Relaxed structures: Ru(0001) on LaInO3(010) (orthorhombic perovskite structure)

The metal film is strained to fit the substrate, and the learned potential PET-MAD placed it. DFT then relaxed the substrate's upper half and the film's two nearest planes, with the rest of the film rigid.

The substrate's slab alone (12 In, 12 La and 36 O atoms), relaxed in r2SCAN+rVV10:
60
Lattice="5.7177 0 0 0 17.8028 0 0 0 27.6056" pbc="T T F"
O 5.253 2.926 5.5
O 5.253 8.86 5.5
O 5.253 14.795 5.5
In 3.535 3.73 5.789
In 3.535 9.665 5.789
In 3.535 15.599 5.789
O 2.039 4.928 6.156
O 2.039 10.862 6.156
O 2.039 16.796 6.156
La 0.484 3.444 7.538
La 0.484 9.379 7.538
La 0.484 15.313 7.538
O 3.12 2.696 7.614
O 3.12 8.63 7.614
O 3.12 14.564 7.614
O 5.035 5.474 7.747
O 5.035 11.409 7.747
O 5.035 17.343 7.747
La 2.913 0.349 7.884
La 2.913 6.284 7.884
La 2.913 12.218 7.884
O 1.119 1.79 9.297
O 1.74 4.758 9.297
O 1.119 7.725 9.297
O 1.74 10.692 9.297
O 1.119 13.659 9.297
O 1.74 16.626 9.297
In 2.85 2.964 9.845
In 0.024 5.931 9.759
In 2.846 8.899 9.846
In 0.025 11.866 9.759
In 2.849 14.831 9.846
In 0.024 17.8 9.758
O 3.982 1.154 10.228
O 3.981 7.089 10.231
O 3.983 13.022 10.232
O 4.563 4.206 10.386
O 4.561 10.137 10.379
O 4.562 16.072 10.382
O 2.13 3.343 11.811
O 2.12 9.273 11.811
O 2.126 15.209 11.811
O 0.81 0.297 11.923
La 5.619 2.657 11.871
La 3.026 5.514 11.863
O 0.811 6.231 11.92
La 5.609 8.591 11.869
La 3.03 11.444 11.868
O 0.814 12.165 11.925
La 5.615 14.528 11.873
La 3.028 17.38 11.863
O 4.167 1.15 13.336
O 4.17 7.078 13.339
O 4.17 13.026 13.342
O 4.774 9.978 13.531
O 4.836 4.012 13.577
O 4.805 15.901 13.555
In 5.612 5.789 13.741
In 5.605 11.728 13.739
In 5.607 17.663 13.741

The strained film alone (64 Ru atoms), relaxed in r2SCAN+rVV10:
64
Lattice="5.7177 0 0 0 17.8028 0 0 0 27.6056" pbc="T T F"
Ru 0.664 1.203 15.736
Ru 3.716 1.191 15.731
Ru 2.204 3.383 15.725
Ru 0.859 5.645 15.734
Ru 3.521 5.655 15.733
Ru 5.059 7.832 15.722
Ru 0.666 10.105 15.737
Ru 3.722 10.093 15.728
Ru 2.213 12.282 15.723
Ru 0.861 14.542 15.731
Ru 3.522 14.557 15.734
Ru 5.064 16.734 15.724
Ru 5.031 3.469 15.752
Ru 2.18 7.921 15.755
Ru 5.027 12.371 15.755
Ru 2.178 16.82 15.754
Ru 2.198 1.868 17.773
Ru 5.038 1.915 17.784
Ru 0.796 4.113 17.779
Ru 3.58 4.122 17.779
Ru 5.051 6.319 17.774
Ru 2.187 6.367 17.783
Ru 0.717 8.57 17.779
Ru 3.662 8.565 17.778
Ru 2.197 10.768 17.773
Ru 5.04 10.818 17.784
Ru 0.803 13.014 17.778
Ru 3.574 13.023 17.78
Ru 5.053 15.218 17.773
Ru 2.183 15.268 17.783
Ru 0.718 17.473 17.779
Ru 3.659 17.466 17.777
Ru 0.759 1.202 19.899
Ru 3.618 1.202 19.899
Ru 2.189 3.427 19.899
Ru 5.048 3.427 19.899
Ru 0.759 5.653 19.899
Ru 3.618 5.653 19.899
Ru 2.189 7.878 19.899
Ru 5.048 7.878 19.899
Ru 0.759 10.103 19.899
Ru 3.618 10.103 19.899
Ru 2.189 12.329 19.899
Ru 5.048 12.329 19.899
Ru 0.759 14.554 19.899
Ru 3.618 14.554 19.899
Ru 2.189 16.779 19.899
Ru 5.048 16.779 19.899
Ru 2.189 1.944 22.027
Ru 5.048 1.944 22.027
Ru 0.759 4.169 22.027
Ru 3.618 4.169 22.027
Ru 2.189 6.394 22.027
Ru 5.048 6.394 22.027
Ru 0.759 8.62 22.027
Ru 3.618 8.62 22.027
Ru 2.189 10.845 22.027
Ru 5.048 10.845 22.027
Ru 0.759 13.071 22.027
Ru 3.618 13.071 22.027
Ru 2.189 15.296 22.027
Ru 5.048 15.296 22.027
Ru 0.759 17.521 22.027
Ru 3.618 17.521 22.027

The substrate's slab alone (12 In, 12 La and 36 O atoms), relaxed in r2SCAN+rVV10:
60
Lattice="5.7177 0 0 0 17.8028 0 0 0 27.6056" pbc="T T F"
O 5.253 2.926 5.5
O 5.253 8.86 5.5
O 5.253 14.795 5.5
In 3.535 3.73 5.789
In 3.535 9.665 5.789
In 3.535 15.599 5.789
O 2.039 4.928 6.156
O 2.039 10.862 6.156
O 2.039 16.796 6.156
La 0.484 3.444 7.538
La 0.484 9.379 7.538
La 0.484 15.313 7.538
O 3.12 2.696 7.614
O 3.12 8.63 7.614
O 3.12 14.564 7.614
O 5.035 5.474 7.747
O 5.035 11.409 7.747
O 5.035 17.343 7.747
La 2.913 0.349 7.884
La 2.913 6.284 7.884
La 2.913 12.218 7.884
O 1.119 1.79 9.297
O 1.74 4.758 9.297
O 1.119 7.725 9.297
O 1.74 10.692 9.297
O 1.119 13.659 9.297
O 1.74 16.626 9.297
In 2.851 2.963 9.847
In 0.025 5.93 9.758
In 2.851 8.898 9.847
In 0.025 11.864 9.758
In 2.851 14.832 9.847
In 0.025 17.799 9.758
O 3.977 1.147 10.218
O 3.977 7.081 10.218
O 3.977 13.015 10.218
O 4.561 4.205 10.392
O 4.561 10.14 10.392
O 4.561 16.074 10.392
O 2.133 3.338 11.81
O 2.133 9.272 11.81
O 2.133 15.206 11.81
O 0.802 0.295 11.916
La 5.619 2.653 11.878
La 3.017 5.516 11.857
O 0.802 6.229 11.916
La 5.619 8.587 11.878
La 3.017 11.451 11.857
O 0.802 12.164 11.916
La 5.619 14.521 11.878
La 3.017 17.385 11.857
O 4.156 1.124 13.329
O 4.156 7.059 13.329
O 4.156 12.993 13.329
O 4.882 3.987 13.608
O 4.882 9.921 13.608
O 4.882 15.855 13.607
In 5.608 5.784 13.747
In 5.608 11.718 13.747
In 5.608 17.652 13.747

The strained film alone (64 Ru atoms), relaxed in r2SCAN+rVV10:
64
Lattice="5.7177 0 0 0 17.8028 0 0 0 27.6056" pbc="T T F"
Ru 0.613 1.326 16.008
Ru 3.472 1.326 16.008
Ru 2.043 3.552 16.008
Ru 4.902 3.552 16.008
Ru 0.613 5.777 16.008
Ru 3.472 5.777 16.008
Ru 2.043 8.002 16.008
Ru 4.902 8.002 16.008
Ru 0.613 10.228 16.008
Ru 3.472 10.228 16.008
Ru 2.043 12.453 16.008
Ru 4.902 12.453 16.008
Ru 0.613 14.678 16.008
Ru 3.472 14.678 16.008
Ru 2.043 16.904 16.008
Ru 4.902 16.904 16.008
Ru 2.043 2.024 18.052
Ru 4.902 2.024 18.052
Ru 0.614 4.249 18.052
Ru 3.472 4.249 18.052
Ru 2.043 6.475 18.052
Ru 4.902 6.475 18.052
Ru 0.614 8.7 18.052
Ru 3.472 8.7 18.052
Ru 2.043 10.925 18.052
Ru 4.902 10.925 18.052
Ru 0.614 13.151 18.052
Ru 3.472 13.151 18.052
Ru 2.043 15.376 18.052
Ru 4.902 15.376 18.052
Ru 0.614 17.601 18.052
Ru 3.472 17.601 18.052
Ru 0.614 1.34 20.17
Ru 3.473 1.34 20.17
Ru 2.044 3.565 20.17
Ru 4.902 3.565 20.17
Ru 0.614 5.79 20.17
Ru 3.473 5.79 20.17
Ru 2.044 8.016 20.17
Ru 4.902 8.016 20.17
Ru 0.614 10.241 20.17
Ru 3.473 10.241 20.17
Ru 2.044 12.466 20.17
Ru 4.902 12.466 20.17
Ru 0.614 14.692 20.17
Ru 3.473 14.692 20.17
Ru 2.044 16.917 20.17
Ru 4.902 16.917 20.17
Ru 2.044 2.081 22.298
Ru 4.902 2.081 22.298
Ru 0.614 4.307 22.298
Ru 3.473 4.307 22.298
Ru 2.044 6.532 22.298
Ru 4.902 6.532 22.298
Ru 0.614 8.758 22.298
Ru 3.473 8.758 22.298
Ru 2.044 10.983 22.298
Ru 4.902 10.983 22.298
Ru 0.614 13.208 22.298
Ru 3.473 13.208 22.298
Ru 2.044 15.434 22.298
Ru 4.902 15.434 22.298
Ru 0.614 17.659 22.298
Ru 3.473 17.659 22.298
